Relaxed surfaces of Ga3InO6 (Cm)

Miller indices refer to the conventional cell with roughly a = 12.6 Å, b = 3.1 Å, c = 5.9 Å, beta = 103.0°. A slab's termination, or an adsorbate's site, needn't be the most stable one. Unless it was free, the lattice is the bulk crystal's, which may come from another functional.

A (100) slab (9 Ga, 3 In and 18 O atoms), relaxed in r2SCAN with the first 12 atoms held:
30
Lattice="3.132 0 0 0 5.9381 0 0 0 30.8158" pbc="T T F"
O 0 5.909 11.391
O 1.566 4.663 13.297
O 1.566 1.629 13.438
In 0 0.233 13.565
Ga 1.566 3.165 14.415
O 0 3.241 15.408
O 0 0.177 15.684
Ga 1.566 0.218 16.665
O 1.566 1.906 17.405
Ga 0 3.078 17.366
O 1.566 4.491 17.519
O 0 3.245 19.424
O 0 0.237 7.235
O 0 3.042 7.253
In 1.566 1.638 7.484
Ga 0 4.614 8.226
O 1.566 4.627 9.245
O 1.566 1.62 9.595
Ga 0 1.648 10.557
Ga 1.566 4.5 11.207
O 0 3.336 11.299
O 0 0.175 19.543
In 1.566 4.731 19.709
Ga 0 1.723 20.469
O 1.566 1.799 21.454
O 1.566 4.711 21.865
Ga 0 4.726 22.872
Ga 1.566 1.769 23.355
O 0 0.514 23.611
O 0 3.012 23.639

A (010) slab (21 Ga, 7 In and 42 O atoms), relaxed in r2SCAN:
70
Lattice="5.9381 0 0 -2.8358 12.2545 0 0 0 23.7359" pbc="T T F"
O 3.458 2.441 6.403
O 2.85 10.195 6.957
In 3.071 4.281 7.06
O -0.015 9.629 7.101
O 0.583 1.777 7.224
O -0.001 6.036 7.222
O 2.948 6.239 7.151
Ga 4.763 1.791 7.422
Ga -1.487 10.641 7.418
Ga -0.046 7.791 7.581
In 1.534 10.357 8.515
O 4.384 0.317 8.57
O 4.565 3.75 8.635
O 1.64 3.828 8.691
Ga 0.101 4.919 8.657
Ga 2.975 7.109 8.719
O -1.164 11.927 8.715
Ga 1.371 1.67 8.846
O -1.356 8.021 8.925
O 1.367 8.078 8.871
O 2.899 10.282 10.198
Ga 4.428 0.98 10.286
O 0.177 1.738 10.336
O 2.757 1.865 10.263
In 3.116 4.034 10.254
O 0.063 5.877 10.3
O 2.971 6.128 10.312
O 0.129 9.957 10.288
Ga -1.388 11.024 10.332
Ga -0.046 7.878 10.376
O 4.33 0.065 11.868
Ga 1.347 1.755 11.868
O 1.578 3.761 11.868
O 4.461 3.874 11.868
Ga 0.069 4.873 11.868
Ga 3.023 7.099 11.868
O -1.272 7.961 11.868
O 1.365 8.009 11.868
In 1.628 10.195 11.868
O -1.317 12.048 11.868
O 0.177 1.738 13.4
O 0.063 5.877 13.436
O 2.971 6.128 13.424
Ga -0.046 7.878 13.36
O 0.129 9.957 13.448
Ga -1.388 11.024 13.404
Ga 4.428 0.98 13.45
O 2.757 1.865 13.473
In 3.116 4.034 13.482
O 2.899 10.282 13.538
O -1.356 8.021 14.811
Ga 1.371 1.67 14.89
O 1.367 8.078 14.865
O 1.64 3.828 15.045
Ga 2.975 7.109 15.017
O -1.164 11.927 15.021
O 4.565 3.75 15.101
Ga 0.101 4.919 15.079
O 4.384 0.317 15.165
In 1.534 10.357 15.221
Ga -0.046 7.791 16.155
Ga 4.763 1.791 16.314
Ga -1.487 10.641 16.318
O 0.583 1.777 16.512
O -0.001 6.036 16.514
O 2.948 6.239 16.585
O -0.015 9.629 16.635
In 3.071 4.281 16.676
O 2.85 10.195 16.779
O 3.458 2.441 17.333

A (20-1) slab (9 Ga, 3 In and 18 O atoms), relaxed in r2SCAN with the first 10 atoms held:
30
Lattice="3.132 0 0 1.566 7.6141 0 0 0 27.6043" pbc="T T F"
Ga 1.566 0.576 11.948
O 3.132 1.389 12.498
O 1.566 4.172 12.747
O 3.132 6.591 12.868
In 3.132 3.061 13.801
Ga 1.566 5.927 13.834
O 3.132 4.966 14.881
O 1.566 2.335 15
O 1.566 7.406 15.128
Ga 1.566 0.637 15.656
O 3.132 4.997 7.228
Ga 1.566 4.267 7.817
O 3.132 0.205 7.941
O 1.566 2.54 8.251
In 3.132 6.71 8.651
Ga 3.132 1.715 9.076
O 1.566 5.37 9.535
O 1.566 0.72 10.132
O 3.132 3.184 10.43
Ga 1.566 4.049 10.874
Ga 3.132 4.77 16.746
O 1.566 5.598 17.225
O 1.566 0.674 17.499
O 3.132 3.395 18.002
In 1.566 7.18 18.677
Ga 1.566 2.186 18.872
O 3.132 1.402 19.618
O 3.132 6.194 19.658
Ga 3.132 4.411 19.765
O 1.566 3.641 20.246

A (40-1) slab (12 Ga, 4 In and 24 O atoms), relaxed in r2SCAN with the first 12 atoms held:
40
Lattice="3.132 0 0 1.566 12.121 0 0 0 26.843" pbc="T T F"
O 3.132 10.602 11.596
O 1.566 5.59 12.323
O 3.132 0.627 12.785
In 3.132 4.154 12.854
Ga 3.132 9.597 13.173
O 3.132 7.766 13.388
Ga 1.566 1.195 13.603
O 1.566 3.014 13.67
Ga 1.566 6.775 14.014
O 1.566 10.128 13.999
O 3.132 5.478 14.597
O 1.566 0.466 15.325
O 1.566 5.768 7.533
O 3.132 8.45 7.621
Ga 1.566 7.554 7.884
Ga 3.132 4.713 8.274
O 1.566 3.543 8.571
O 1.566 10.9 9.342
In 3.132 9.628 9.585
O 3.132 5.732 9.878
O 1.566 8.028 9.886
Ga 1.566 2.592 10.177
O 1.566 0.818 10.446
Ga 1.566 6.34 10.646
O 3.132 3.206 10.967
Ga 1.566 11.911 10.999
O 1.566 7.571 15.766
In 1.566 11.122 15.927
Ga 3.132 4.517 16.179
Ga 3.132 8.143 16.607
O 3.132 9.931 16.604
O 3.132 2.797 16.865
O 1.566 5.054 16.985
Ga 1.566 1.33 17.222
O 3.132 0.339 17.573
O 3.132 7.422 18.319
In 1.566 6.124 18.801
Ga 3.132 3.174 18.853
O 1.566 2.277 19.039
O 3.132 4.881 19.521
